Relaxed structures from a DFT study of interstitial H in amorphous Ga2O3

They can include metastable forms and reference structures, such as a clean host or a free molecule. Learned potentials proposed many of the starting structures, and made any amorphous part.

A periodic cell (Ga72HO108, net moment 1 μB), relaxed in r2SCAN:
181
Lattice="12.8654 0 0 0 12.8654 0 0 0 12.8654" pbc="T T T"
O 7.611 4.751 0.041
O 2.244 9.519 0.048
O 5.011 11.193 0.13
O 12.757 12.005 0.102
Ga 10.753 6.186 0.191
O 6.451 7.064 0.294
Ga 5.865 4.266 0.388
Ga 6.849 11.201 0.37
O 3.344 0.934 0.482
O 1.771 6.245 0.616
O 12.193 9.228 0.567
Ga 6.994 1.336 0.679
Ga 1.852 2.004 0.921
Ga 7.971 6.469 1.019
Ga 2.212 7.989 1.028
O 2.541 3.782 1.087
O 9.779 10.069 1.112
Ga 11.407 11.091 1.08
Ga 5.298 8.148 1.171
Ga 4.308 12.434 1.319
O 8.334 2.354 1.436
O 12.781 4.071 1.468
Ga 11.45 1.392 1.73
O 10.571 12.656 1.806
O 5.834 0.547 1.926
O 0.417 1.395 2.02
O 11.026 6.174 1.99
O 3.736 7.674 1.986
Ga 1.485 5.136 2.086
O 7.574 11.423 2.098
O 5.478 4.032 2.192
O 6.065 9.433 2.175
Ga 12.288 8.841 2.388
Ga 8.448 9.837 2.459
O 8.385 5.512 2.554
O 8.376 8.005 2.599
O 1.176 8.301 2.614
O 10.68 2.77 2.706
O 12.254 10.692 2.769
O 3.753 11.531 2.802
Ga 11.619 4.531 2.866
Ga 3.824 3.65 2.983
O 2.733 2.167 3.062
O 5.907 6.638 3.081
Ga 8.919 2.401 3.312
Ga 6.79 4.865 3.339
O 3.037 5.325 3.267
Ga 9.909 6.732 3.409
Ga 6.737 12.676 3.417
Ga 9.855 12.306 3.489
O 0.353 5.375 3.594
O 8.454 0.595 3.696
Ga 1.107 1.71 3.713
Ga 4.149 6.858 3.662
O 11.17 8.242 3.72
Ga 5.345 9.822 3.798
O 7.391 3.195 3.933
O 9.416 10.579 3.896
Ga 2.038 8.897 4.141
Ga 7.325 7.343 4.195
Ga 2.781 11.943 4.24
O 10.56 5.082 4.282
O 3.874 8.812 4.306
O 1.218 0.031 4.368
O 11.358 0.025 4.422
Ga 12.753 11.511 4.373
O 6.089 11.318 4.558
O 1.583 10.543 4.704
O 5.832 0.847 4.819
O 4.558 3.58 4.793
O 12.805 2.539 4.865
O 9.072 7.361 4.964
O 6.458 8.75 4.967
Ga 10.399 9.427 4.977
Ga 6.118 2.574 5.129
O 6.981 5.646 5.08
O 9.822 2.463 5.22
Ga 0.744 6.117 5.244
O 1.747 7.615 5.41
O 4.139 6.488 5.545
Ga 11.394 1.482 5.58
O 11.862 10.431 5.661
H 9.164 2.17 5.882
Ga 3.68 4.758 5.93
O 3.646 12.14 5.862
O 1.778 4.671 5.961
Ga 10.891 4.982 6.056
Ga 5.514 12.313 6.09
O 12.137 6.374 6.369
Ga 0.692 3.28 6.456
O 9.353 9.284 6.466
Ga 7.636 4.928 6.612
O 6.887 3.196 6.651
Ga 3.284 7.731 6.69
Ga 6.418 8.855 6.769
O 9.369 5.463 6.924
Ga 9.22 7.384 6.894
O 11.81 3.654 6.997
O 1.518 1.826 7.138
O 3.027 9.537 7.241
Ga 2.59 11.343 7.156
O 11.628 0.732 7.27
Ga 12.553 10.416 7.386
O 5.953 10.507 7.415
O 7.483 7.572 7.505
O 6.369 0.124 7.566
O 9.004 11.665 7.561
O 0.884 11.816 7.593
O 4.166 4.527 7.67
O 0.356 8.745 7.745
Ga 9.785 0.435 7.755
O 4.994 8.06 7.803
O 2.414 6.889 8.146
O 4.642 2.02 8.216
Ga 5.773 3.572 8.174
O 6.802 5.153 8.248
Ga 12.107 7.205 8.194
Ga 9.652 9.817 8.207
Ga 2.881 2.346 8.303
O 10.394 7.882 8.281
Ga 7.343 11.545 8.375
Ga 0.256 0.76 8.539
O 11.218 10.679 8.642
O 3.687 11.687 8.613
Ga 4.379 9.828 8.695
Ga 6.146 6.785 8.76
Ga 11.553 3.823 8.914
O 2.096 3.832 9.063
O 12.309 5.524 9.092
Ga 1.696 8.409 9.061
Ga 3.126 5.448 9.168
O 8.089 9.935 9.22
Ga 5.964 0.944 9.253
O 6.839 2.609 9.424
O 9.83 3.983 9.356
O 2.049 1.108 9.547
O 9.522 1.063 9.45
O 12.629 2.423 9.463
Ga 8.667 2.711 9.752
O 4.764 6.044 9.864
O 3.029 9.223 9.949
O 0.252 7.718 10.02
O 7.254 12.564 9.954
Ga 3.161 12.598 10.096
O 12.53 12.698 10.109
O 5.339 10.174 10.304
O 6.724 7.54 10.393
Ga 11.425 11.122 10.427
Ga 6.956 9.348 10.539
O 4.663 0.689 10.638
Ga 1.331 2.819 10.568
Ga 0.349 5.934 10.708
O 2.228 5.888 10.827
O 0.115 10.15 10.918
Ga 8.745 0.229 11.073
O 10.52 9.352 11.084
O 3.065 3.189 11.434
O 0.307 4.209 11.441
Ga 5.326 6.824 11.509
Ga 12.176 8.57 11.541
O 2.721 11.544 11.496
O 10.365 12.211 11.533
O 8.585 2.171 11.553
Ga 3.86 9.943 11.633
Ga 12.209 0.564 11.777
Ga 4.22 1.881 11.95
O 12.102 6.766 12.035
O 0.855 1.769 12.154
O 7.626 9.799 12.222
Ga 1.166 10.85 12.235
Ga 2.797 4.916 12.339
O 4.496 8.322 12.304
O 4.609 5.334 12.489
Ga 9.36 9.127 12.46
O 7.6 12.772 12.587
O 5.796 2.495 12.669
Ga 12.109 3.492 12.704
O 10.444 4.4 12.682
O 11.237 1.839 12.795
O 9.294 7.282 12.832
Ga 8.9 3.408 12.861

A periodic cell (Ga72HO108, net moment 1 μB), relaxed in HSE06:
181
Lattice="12.8654 0 0 0 12.8654 0 0 0 12.8654" pbc="T T T"
O 2.234 9.505 0.042
O 7.591 4.762 0.063
O 5.017 11.207 0.126
O 12.759 11.997 0.092
Ga 10.733 6.197 0.197
O 6.43 7.068 0.306
Ga 5.852 4.264 0.406
Ga 6.849 11.206 0.366
O 3.352 0.94 0.484
O 1.766 6.242 0.624
O 12.191 9.222 0.578
Ga 6.995 1.333 0.679
Ga 1.845 2.005 0.875
Ga 7.952 6.491 1.03
Ga 2.201 7.986 1.038
O 2.513 3.774 1.09
O 9.792 10.088 1.105
Ga 11.427 11.091 1.09
Ga 5.276 8.162 1.168
Ga 4.311 12.437 1.318
O 8.328 2.36 1.426
O 12.756 4.091 1.455
Ga 11.466 1.41 1.719
O 10.61 12.666 1.819
O 5.847 0.534 1.923
O 0.433 1.426 2.006
O 11.006 6.181 1.992
O 3.726 7.658 1.98
Ga 1.481 5.126 2.084
O 7.568 11.404 2.096
O 5.473 4.037 2.208
O 6.029 9.439 2.174
Ga 12.289 8.84 2.396
Ga 8.483 9.851 2.46
O 8.369 5.546 2.566
O 8.364 8.031 2.607
O 1.174 8.307 2.624
O 10.678 2.774 2.694
O 12.261 10.687 2.776
O 3.737 11.552 2.794
Ga 11.611 4.545 2.86
Ga 3.828 3.653 3.015
O 2.754 2.177 3.104
O 5.902 6.639 3.096
Ga 8.922 2.398 3.3
Ga 6.788 4.874 3.349
O 3.035 5.322 3.265
Ga 9.898 6.736 3.416
Ga 6.745 12.666 3.412
Ga 9.878 12.319 3.492
O 0.355 5.365 3.593
O 8.462 0.59 3.669
Ga 1.123 1.708 3.701
Ga 4.145 6.856 3.66
O 11.155 8.251 3.716
Ga 5.35 9.81 3.806
O 7.405 3.205 3.929
O 9.436 10.595 3.896
Ga 7.32 7.35 4.197
Ga 2.04 8.895 4.151
Ga 2.782 11.945 4.237
O 1.218 0.023 4.337
O 10.565 5.09 4.281
O 3.872 8.803 4.288
O 11.367 0.008 4.445
Ga 12.764 11.504 4.378
O 6.069 11.324 4.555
O 1.594 10.544 4.702
O 5.862 0.856 4.817
O 4.575 3.591 4.811
O 12.819 2.516 4.866
O 9.062 7.359 4.965
O 6.454 8.75 4.98
Ga 10.413 9.441 4.979
Ga 6.135 2.585 5.126
O 6.979 5.651 5.085
O 9.832 2.441 5.204
Ga 0.754 6.108 5.241
O 1.743 7.612 5.414
O 4.12 6.489 5.546
Ga 11.404 1.473 5.584
O 11.885 10.415 5.665
H 9.18 2.155 5.867
Ga 3.684 4.761 5.943
O 3.643 12.148 5.86
O 1.782 4.663 5.96
Ga 10.894 4.991 6.053
Ga 5.507 12.335 6.075
Ga 0.695 3.272 6.444
O 12.147 6.368 6.365
O 9.368 9.283 6.461
O 6.894 3.208 6.648
Ga 7.635 4.94 6.615
Ga 3.277 7.723 6.702
Ga 6.41 8.841 6.78
O 9.369 5.467 6.912
Ga 9.217 7.388 6.891
O 11.82 3.666 6.986
O 1.524 1.832 7.142
O 3.054 9.535 7.221
Ga 2.599 11.333 7.154
O 11.631 0.736 7.275
Ga 12.561 10.402 7.395
O 5.959 10.484 7.44
O 7.486 7.572 7.512
O 6.354 0.104 7.565
O 9 11.662 7.579
O 0.892 11.799 7.584
Ga 9.773 0.442 7.741
O 4.172 4.533 7.678
O 4.996 8.044 7.811
O 0.363 8.734 7.77
O 4.645 2.024 8.208
Ga 5.776 3.573 8.166
O 6.797 5.156 8.246
O 2.421 6.883 8.162
Ga 12.105 7.199 8.186
Ga 9.646 9.826 8.2
Ga 2.884 2.331 8.308
O 10.4 7.88 8.265
Ga 7.337 11.536 8.38
Ga 0.256 0.761 8.536
O 11.222 10.66 8.643
O 3.682 11.674 8.615
Ga 4.384 9.822 8.689
Ga 6.144 6.78 8.772
Ga 11.563 3.826 8.902
O 2.124 3.817 9.08
O 12.313 5.53 9.09
Ga 1.694 8.384 9.086
Ga 5.966 0.948 9.243
Ga 3.131 5.44 9.181
O 8.095 9.932 9.229
O 9.844 3.972 9.347
O 9.499 1.065 9.435
O 12.642 2.428 9.442
O 6.843 2.609 9.409
O 2.051 1.093 9.536
Ga 8.67 2.715 9.742
O 4.761 6.043 9.879
O 3.028 9.223 9.937
O 7.247 12.568 9.949
O 0.256 7.713 10.046
Ga 3.164 12.592 10.093
O 12.526 12.698 10.099
O 5.337 10.155 10.303
O 6.718 7.537 10.401
Ga 11.426 11.122 10.422
Ga 6.958 9.343 10.54
O 4.654 0.704 10.623
Ga 1.327 2.816 10.565
Ga 0.337 5.929 10.717
O 2.214 5.864 10.835
O 0.106 10.149 10.926
Ga 8.742 0.237 11.062
O 10.522 9.355 11.098
O 0.277 4.194 11.428
O 8.587 2.184 11.543
O 3.052 3.179 11.46
Ga 5.323 6.822 11.519
O 2.724 11.53 11.488
O 10.367 12.225 11.51
Ga 12.171 8.57 11.55
Ga 3.856 9.932 11.617
Ga 12.214 0.558 11.768
Ga 4.224 1.88 11.95
O 12.08 6.763 12.036
O 0.869 1.737 12.122
O 7.629 9.805 12.219
Ga 1.17 10.842 12.229
O 4.491 8.323 12.3
Ga 2.795 4.912 12.351
O 4.604 5.326 12.493
Ga 9.358 9.139 12.464
O 7.605 12.776 12.584
O 5.793 2.495 12.681
Ga 12.072 3.521 12.7
O 10.414 4.414 12.685
O 11.261 1.846 12.787
O 9.279 7.298 12.85
Ga 8.871 3.422 12.852

A periodic cell (Ga72HO108, charge -1), relaxed in r2SCAN:
181
Lattice="12.8654 0 0 0 12.8654 0 0 0 12.8654" pbc="T T T"
Ga 8.879 3.41 0.048
O 7.593 4.766 0.041
O 2.248 9.537 0.056
O 5.031 11.22 0.143
O 12.783 12.046 0.12
Ga 10.708 6.215 0.161
O 6.437 7.104 0.288
Ga 5.865 4.244 0.402
Ga 6.863 11.226 0.393
O 3.358 0.921 0.501
O 1.788 6.259 0.588
O 12.216 9.262 0.573
Ga 7.026 1.353 0.743
Ga 1.857 2.001 0.903
Ga 7.944 6.486 1.008
Ga 2.202 8.001 1.026
O 2.54 3.777 1.061
O 9.804 10.095 1.123
Ga 11.425 11.131 1.085
Ga 5.284 8.182 1.171
O 12.782 4.127 1.39
Ga 4.338 12.438 1.353
O 8.338 2.387 1.5
Ga 11.453 1.439 1.696
O 10.594 12.695 1.818
O 11.044 6.279 1.942
O 5.852 0.559 1.976
O 0.42 1.439 2.01
Ga 1.505 5.139 2.049
O 3.726 7.695 1.986
O 7.599 11.453 2.127
O 5.487 4.019 2.208
O 6.044 9.471 2.172
Ga 12.283 8.868 2.391
O 8.368 5.551 2.543
Ga 8.483 9.875 2.478
O 10.699 2.841 2.618
O 8.372 8.05 2.591
O 1.167 8.314 2.615
Ga 11.625 4.598 2.781
O 12.258 10.725 2.785
O 3.786 11.512 2.83
O 2.746 2.166 3.05
Ga 3.835 3.644 3.005
O 5.901 6.651 3.057
O 3.057 5.326 3.235
Ga 6.796 4.87 3.341
Ga 9.918 6.791 3.385
Ga 9.041 2.495 3.509
O 0.378 5.357 3.543
Ga 9.885 12.359 3.507
Ga 6.787 12.709 3.462
Ga 1.116 1.719 3.708
Ga 4.147 6.864 3.652
O 11.157 8.293 3.726
O 8.506 0.66 3.755
Ga 5.327 9.851 3.8
O 9.435 10.63 3.915
O 7.412 3.22 3.962
O 10.582 5.179 4.173
Ga 7.309 7.353 4.175
Ga 2.018 8.881 4.162
Ga 2.782 11.92 4.248
O 1.231 0.023 4.329
O 3.86 8.818 4.311
Ga 12.744 11.536 4.406
O 11.358 0.066 4.479
O 6.119 11.324 4.576
O 1.576 10.535 4.729
O 4.556 3.564 4.803
O 5.849 0.848 4.851
O 12.859 2.537 4.885
O 9.041 7.361 4.937
O 6.436 8.752 4.959
Ga 10.396 9.463 4.997
Ga 6.138 2.577 5.139
O 6.935 5.66 5.079
O 10.024 2.781 5.205
Ga 0.696 6.067 5.221
O 1.719 7.574 5.405
O 4.136 6.485 5.532
Ga 11.347 1.568 5.617
O 11.874 10.421 5.686
Ga 10.679 4.549 5.875
Ga 3.693 4.753 5.937
O 3.654 12.12 5.868
O 1.798 4.658 5.95
Ga 5.526 12.301 6.109
O 12.062 6.223 6.274
Ga 0.726 3.268 6.47
O 9.334 9.261 6.46
Ga 7.589 4.926 6.614
H 9.002 1.338 6.711
O 6.824 3.219 6.672
Ga 3.274 7.709 6.68
O 9.35 5.374 6.835
Ga 9.243 7.307 6.833
Ga 6.444 8.824 6.764
O 11.857 3.616 7.035
O 1.519 1.78 7.143
O 3.025 9.509 7.23
Ga 2.586 11.314 7.154
O 11.581 0.73 7.277
Ga 12.565 10.343 7.414
O 5.972 10.474 7.423
O 7.501 7.518 7.475
O 6.37 0.082 7.602
O 0.876 11.762 7.594
O 4.198 4.548 7.675
O 9.043 11.618 7.658
Ga 9.715 0.458 7.755
O 5.012 8.043 7.804
O 0.339 8.643 7.775
Ga 12.082 7.076 7.969
O 2.437 6.861 8.147
O 4.653 2.013 8.249
Ga 5.777 3.567 8.213
O 10.407 7.807 8.21
Ga 9.648 9.78 8.203
Ga 2.884 2.282 8.31
O 6.825 5.14 8.292
Ga 7.36 11.507 8.409
Ga 0.204 0.765 8.513
O 3.696 11.667 8.598
Ga 4.406 9.81 8.68
O 11.24 10.578 8.668
Ga 6.161 6.775 8.77
Ga 11.599 3.862 8.915
O 2.118 3.795 9.036
O 12.373 5.575 9.078
Ga 1.717 8.36 9.078
Ga 3.15 5.414 9.159
O 8.082 9.871 9.228
Ga 5.998 0.93 9.274
O 6.875 2.593 9.434
O 9.88 3.996 9.392
O 2.049 1.072 9.55
O 9.536 1.059 9.484
O 12.646 2.425 9.459
Ga 8.712 2.719 9.776
O 4.776 6.034 9.876
O 3.057 9.222 9.923
O 7.274 12.54 9.984
Ga 3.179 12.58 10.083
O 12.488 12.709 10.082
O 0.433 7.768 10.222
O 5.35 10.176 10.307
O 6.726 7.534 10.407
Ga 11.403 11.124 10.427
O 4.681 0.664 10.641
Ga 1.346 2.812 10.555
Ga 6.957 9.34 10.57
Ga 0.376 5.968 10.723
O 2.26 5.822 10.816
O 0.101 10.209 10.94
Ga 8.763 0.244 11.095
O 10.532 9.344 11.096
O 3.096 3.164 11.42
O 0.281 4.207 11.385
Ga 5.325 6.821 11.518
O 2.734 11.537 11.489
O 8.602 2.189 11.579
Ga 12.212 8.589 11.556
Ga 3.848 9.932 11.606
O 10.364 12.194 11.567
Ga 12.243 0.576 11.756
Ga 4.237 1.85 11.959
O 12.055 6.763 12.011
O 0.9 1.746 12.125
O 7.637 9.825 12.24
Ga 1.172 10.87 12.247
Ga 2.827 4.891 12.329
O 4.479 8.324 12.298
O 4.624 5.328 12.506
Ga 9.371 9.154 12.47
O 7.617 12.798 12.619
O 5.803 2.474 12.694
Ga 12.071 3.54 12.657
O 10.405 4.421 12.691
O 11.266 1.857 12.752
O 9.25 7.308 12.814

A periodic cell (Ga72HO108, charge -1), relaxed in HSE06:
181
Lattice="12.8654 0 0 0 12.8654 0 0 0 12.8654" pbc="T T T"
Ga 8.857 3.418 0.037
O 7.579 4.775 0.063
O 2.24 9.53 0.05
O 5.04 11.238 0.141
O 12.783 12.039 0.113
Ga 10.683 6.217 0.163
O 6.416 7.107 0.3
Ga 5.857 4.241 0.418
Ga 6.865 11.233 0.388
O 3.362 0.927 0.503
O 1.78 6.259 0.594
O 12.223 9.256 0.591
Ga 7.028 1.349 0.741
Ga 1.851 2.002 0.869
Ga 7.925 6.508 1.021
Ga 2.192 8.001 1.032
O 2.517 3.774 1.064
O 9.821 10.111 1.116
Ga 11.449 11.128 1.104
Ga 5.262 8.197 1.164
O 12.763 4.138 1.38
Ga 4.341 12.442 1.353
O 8.335 2.39 1.485
Ga 11.466 1.451 1.69
O 10.632 12.699 1.836
O 11.021 6.275 1.942
O 5.865 0.547 1.972
O 0.432 1.461 2.001
Ga 1.5 5.134 2.045
O 3.717 7.679 1.976
O 7.596 11.436 2.124
O 5.481 4.026 2.221
O 6.009 9.477 2.17
Ga 12.287 8.865 2.405
Ga 8.519 9.887 2.476
O 10.698 2.839 2.617
O 8.351 5.585 2.557
O 8.361 8.074 2.597
O 1.169 8.319 2.628
Ga 11.619 4.605 2.775
O 12.265 10.716 2.801
O 3.768 11.535 2.822
Ga 3.835 3.649 3.029
O 2.757 2.178 3.082
O 5.895 6.653 3.069
O 3.053 5.326 3.233
Ga 6.792 4.879 3.349
Ga 9.909 6.787 3.392
Ga 9.045 2.492 3.505
O 0.378 5.351 3.538
Ga 9.903 12.368 3.514
Ga 6.796 12.7 3.455
Ga 4.142 6.864 3.647
O 8.514 0.657 3.734
Ga 1.126 1.716 3.701
O 11.143 8.296 3.721
Ga 5.333 9.84 3.807
O 9.455 10.641 3.915
O 7.424 3.23 3.956
O 10.585 5.178 4.172
Ga 7.304 7.36 4.172
Ga 2.022 8.88 4.174
Ga 2.781 11.925 4.246
O 1.229 0.016 4.309
O 3.859 8.809 4.288
Ga 12.754 11.528 4.419
O 11.362 0.047 4.507
O 6.099 11.332 4.572
O 1.588 10.536 4.728
O 5.873 0.859 4.842
O 4.567 3.575 4.815
O 0.001 2.515 4.888
O 9.03 7.354 4.934
O 6.434 8.752 4.97
Ga 10.41 9.472 4.998
Ga 6.151 2.589 5.131
O 6.927 5.665 5.082
O 10.035 2.775 5.199
Ga 0.706 6.06 5.213
O 1.711 7.576 5.414
O 4.114 6.487 5.531
Ga 11.351 1.559 5.621
O 11.898 10.398 5.694
Ga 10.671 4.538 5.868
O 1.8 4.649 5.947
Ga 3.694 4.756 5.947
O 3.65 12.131 5.865
Ga 5.516 12.33 6.09
O 12.073 6.221 6.261
Ga 0.725 3.261 6.461
O 9.347 9.259 6.452
H 9.036 1.291 6.644
Ga 7.583 4.937 6.614
O 6.828 3.227 6.665
Ga 3.268 7.701 6.695
O 9.345 5.372 6.819
Ga 9.237 7.306 6.826
Ga 6.436 8.807 6.772
O 11.866 3.636 7.031
O 1.518 1.787 7.152
O 3.056 9.508 7.206
Ga 2.594 11.304 7.15
O 11.587 0.739 7.284
Ga 12.573 10.326 7.43
O 5.981 10.448 7.45
O 7.505 7.517 7.481
O 6.356 0.062 7.596
O 0.885 11.739 7.586
Ga 9.721 0.443 7.742
O 4.199 4.548 7.68
O 9.035 11.611 7.665
O 5.014 8.025 7.809
O 0.336 8.628 7.829
Ga 12.075 7.065 7.943
O 4.654 2.014 8.235
Ga 5.777 3.566 8.201
O 2.444 6.856 8.166
O 10.41 7.802 8.188
Ga 9.642 9.779 8.195
Ga 2.885 2.27 8.317
O 6.816 5.142 8.286
Ga 7.353 11.497 8.411
Ga 0.205 0.778 8.518
O 3.694 11.659 8.596
Ga 4.417 9.81 8.67
O 11.234 10.57 8.666
Ga 6.16 6.771 8.782
Ga 11.612 3.88 8.91
O 2.143 3.781 9.053
O 12.381 5.6 9.084
Ga 1.721 8.334 9.113
Ga 3.155 5.405 9.173
O 8.093 9.87 9.24
Ga 5.998 0.934 9.259
O 12.656 2.441 9.444
O 6.874 2.595 9.418
O 9.893 3.994 9.384
O 2.05 1.061 9.544
O 9.505 1.069 9.452
Ga 8.711 2.731 9.759
O 4.776 6.032 9.888
O 3.064 9.229 9.904
O 7.266 12.546 9.973
Ga 3.182 12.575 10.078
O 12.482 12.717 10.073
O 0.497 7.775 10.319
O 5.352 10.161 10.306
O 6.721 7.532 10.414
Ga 11.401 11.125 10.421
O 4.673 0.679 10.625
Ga 1.342 2.816 10.557
Ga 6.96 9.335 10.571
Ga 0.37 5.97 10.744
O 2.254 5.787 10.825
O 0.088 10.218 10.948
Ga 8.755 0.257 11.077
O 10.539 9.351 11.114
O 3.084 3.15 11.446
O 0.253 4.2 11.374
Ga 5.323 6.818 11.526
O 2.739 11.526 11.479
O 10.362 12.219 11.533
O 8.606 2.202 11.559
Ga 12.213 8.594 11.58
Ga 3.844 9.921 11.585
Ga 12.235 0.57 11.751
Ga 4.242 1.846 11.959
O 12.016 6.762 12.003
O 0.898 1.731 12.106
O 7.64 9.83 12.237
Ga 1.177 10.868 12.239
Ga 2.829 4.884 12.341
O 4.476 8.326 12.29
O 4.624 5.318 12.507
Ga 9.371 9.163 12.473
O 7.623 12.803 12.612
O 5.801 2.474 12.704
Ga 12.045 3.556 12.654
O 10.382 4.426 12.693
O 11.279 1.861 12.751
O 9.235 7.322 12.832

A periodic cell (Ga72HO108, charge +1), relaxed in r2SCAN:
181
Lattice="12.8654 0 0 0 12.8654 0 0 0 12.8654" pbc="T T T"
O 7.619 4.729 0.001
O 12.76 12.067 0.063
Ga 10.738 6.22 0.151
O 4.993 11.189 0.182
O 6.49 7.119 0.285
Ga 5.87 4.252 0.374
O 12.133 9.355 0.442
Ga 6.824 11.212 0.402
O 3.387 0.942 0.53
O 1.796 6.272 0.608
Ga 7.001 1.343 0.762
Ga 11.233 11.258 0.912
Ga 1.933 2.041 1.026
Ga 7.978 6.402 0.955
Ga 2.233 8.005 1.021
O 2.578 3.834 1.098
O 9.734 10.067 1.098
Ga 5.329 8.168 1.201
O 12.782 4.169 1.419
Ga 4.328 12.435 1.372
O 8.361 2.359 1.471
Ga 11.429 1.464 1.73
O 10.474 12.769 1.8
O 5.827 0.579 1.997
O 0.394 1.468 2.028
O 10.981 6.262 1.969
O 3.743 7.753 2.018
Ga 1.473 5.181 2.082
O 7.582 11.5 2.127
O 5.468 4.06 2.183
O 6.11 9.458 2.212
Ga 12.309 9.07 2.287
O 8.352 5.532 2.548
Ga 8.416 9.901 2.48
O 8.405 8.058 2.605
O 1.143 8.384 2.554
O 10.671 2.892 2.67
O 12.198 10.886 2.654
Ga 11.59 4.622 2.774
O 3.793 11.49 2.853
O 2.703 2.21 3.027
Ga 3.806 3.707 2.97
O 5.894 6.683 3.083
Ga 6.753 4.906 3.327
O 3 5.378 3.266
Ga 9.974 7.117 3.306
Ga 8.974 2.445 3.468
Ga 9.844 12.345 3.522
Ga 6.745 12.725 3.484
O 0.277 5.37 3.599
Ga 1.088 1.729 3.727
Ga 4.135 6.899 3.675
O 11.247 8.444 3.683
O 8.468 0.659 3.795
Ga 5.294 9.88 3.802
O 7.4 3.253 3.951
H 9.518 4.952 3.962
O 9.376 10.615 3.953
Ga 1.978 8.877 4.138
O 10.421 5.224 4.224
Ga 7.34 7.397 4.183
Ga 2.744 11.886 4.248
O 1.224 0.04 4.342
Ga 12.707 11.593 4.314
O 11.329 0.155 4.416
O 3.83 8.846 4.358
O 6.073 11.351 4.596
O 1.498 10.53 4.66
O 5.777 0.889 4.839
O 4.557 3.629 4.766
O 12.849 2.548 4.916
O 9.139 7.596 4.962
O 6.449 8.788 4.955
Ga 6.115 2.609 5.129
O 7.069 5.716 5.053
Ga 10.355 9.49 5.08
O 9.981 2.803 5.302
Ga 0.674 6.07 5.275
O 1.685 7.581 5.397
O 4.14 6.503 5.542
Ga 11.328 1.587 5.629
O 11.815 10.582 5.639
O 3.584 12.078 5.883
Ga 10.7 4.535 6.031
O 1.798 4.667 5.961
Ga 3.698 4.772 5.953
Ga 5.445 12.351 6.094
O 12.013 6.183 6.333
Ga 0.763 3.259 6.484
Ga 7.576 4.967 6.636
O 6.805 3.27 6.655
Ga 3.256 7.725 6.67
O 9.338 5.436 6.828
Ga 6.402 8.843 6.759
O 9.806 9.19 6.806
Ga 9.291 7.341 6.893
O 11.902 3.562 7.083
O 8.836 11.962 7.116
O 1.545 1.777 7.183
Ga 2.511 11.321 7.194
O 11.597 0.725 7.293
O 2.879 9.491 7.304
Ga 12.403 10.435 7.377
O 7.524 7.583 7.468
O 5.972 10.468 7.467
O 6.249 0.101 7.594
O 4.212 4.58 7.687
O 0.803 11.78 7.68
O 4.973 8.065 7.78
O 0.141 8.74 7.782
Ga 10.122 12.741 8.034
O 2.37 6.886 8.121
Ga 12.094 7.034 8.099
Ga 5.81 3.578 8.243
Ga 7.432 11.572 8.227
O 4.668 2.067 8.333
O 6.827 5.177 8.312
Ga 2.908 2.314 8.351
O 10.347 7.516 8.543
Ga 0.303 0.785 8.55
O 3.648 11.664 8.608
Ga 4.373 9.831 8.704
O 11.001 10.895 8.664
Ga 6.158 6.821 8.77
Ga 9.828 9.314 8.763
O 2.131 3.834 9.047
Ga 11.646 3.792 8.963
Ga 1.673 8.45 8.986
O 12.41 5.486 9.115
Ga 3.157 5.474 9.156
O 8.17 9.98 9.207
Ga 5.999 0.9 9.284
O 9.89 3.836 9.254
O 6.956 2.526 9.38
O 9.644 0.832 9.515
O 12.715 2.406 9.538
O 2.078 1.077 9.585
Ga 8.786 2.534 9.711
O 4.779 6.104 9.876
O 3.018 9.206 9.941
O 7.307 12.489 9.905
O 0.333 7.739 10.066
Ga 3.2 12.568 10.122
O 12.449 12.787 10.15
O 5.293 10.219 10.325
O 6.727 7.645 10.369
Ga 6.941 9.47 10.504
Ga 11.413 11.244 10.494
Ga 1.431 2.886 10.593
O 4.703 0.642 10.676
Ga 0.415 5.971 10.73
O 2.281 5.87 10.832
O 10.428 9.223 10.89
O 0.04 10.201 10.86
Ga 8.725 0.123 11.135
O 3.176 3.226 11.421
O 0.334 4.23 11.435
O 8.696 2.098 11.536
Ga 5.354 6.885 11.511
Ga 12.165 8.573 11.459
O 2.679 11.531 11.506
Ga 3.807 9.92 11.626
O 10.213 11.922 11.716
Ga 12.501 0.704 11.809
Ga 4.25 1.857 11.969
O 12.107 6.785 12.029
O 1.053 1.824 12.187
O 7.615 9.854 12.2
Ga 1.108 10.825 12.23
O 4.49 8.339 12.343
Ga 2.864 4.943 12.354
Ga 9.335 9.158 12.407
O 4.659 5.383 12.506
O 7.521 12.792 12.595
O 5.829 2.484 12.682
Ga 12.101 3.568 12.683
O 10.422 4.42 12.69
O 11.352 1.862 12.762
Ga 8.896 3.361 12.848
O 9.28 7.308 12.813
O 2.195 9.496 12.863
